Relaxed crystal structures

KBF4 (F-43m), relaxed in r2SCAN:
{"group": "F-43m", "cell": {"a": 7.177}, "sites": [["K", "4b", 0.5, 0.5, 0.5], ["B", "4a", 0, 0, 0], ["F", "16e", 0.1124, 0.1124, 0.1124]]}

RbKGeF6 (F-43m), relaxed in r2SCAN:
{"group": "F-43m", "cell": {"a": 8.357}, "sites": [["K", "4c", 0.25, 0.25, 0.25], ["Rb", "4d", 0.75, 0.75, 0.75], ["Ge", "4a", 0, 0, 0], ["F", "24f", 0.2159, 0, 0]]}

KBF4 (P21/m), relaxed in r2SCAN:
{"group": "P2_1/m", "cell": {"a": 4.806, "b": 5.241, "c": 6.833, "beta": 109.19}, "sites": [["K", "2e", 0.8961, 0.25, 0.2466], ["B", "2e", 0.5696, 0.25, 0.7263], ["F", "4f", 0.6771, 0.0322, 0.8479], ["F", "2e", 0.6607, 0.25, 0.5533], ["F", "2e", 0.2601, 0.25, 0.6645]]}

KBF4 (I41/a), relaxed in r2SCAN:
{"group": "I4_1/a", "origin": 2, "cell": {"a": 5.046, "c": 12.604}, "sites": [["K", "4b", 0, 0.25, 0.625], ["B", "4a", 0, 0.25, 0.125], ["F", "16f", 0.0424, 0.0258, 0.1885]]}

KB2F7 (R-3), relaxed in r2SCAN:
{"group": "R-3", "cell": {"a": 6.971, "c": 9.483}, "sites": [["K", "3b", 0, 0, 0.5], ["B", "6c", 0, 0, 0.1629], ["F", "3a", 0, 0, 0], ["F", "18f", 0.0566, 0.2102, 0.2027]]}

KBe2F5 (P321), relaxed in r2SCAN:
{"group": "P321", "cell": {"a": 4.577, "c": 5.808}, "sites": [["K", "1b", 0, 0, 0.5], ["Be", "2d", "1/3", "2/3", 0.1], ["F", "2d", "1/3", "2/3", 0.3563], ["F", "3e", 0.3666, 0, 0]]}
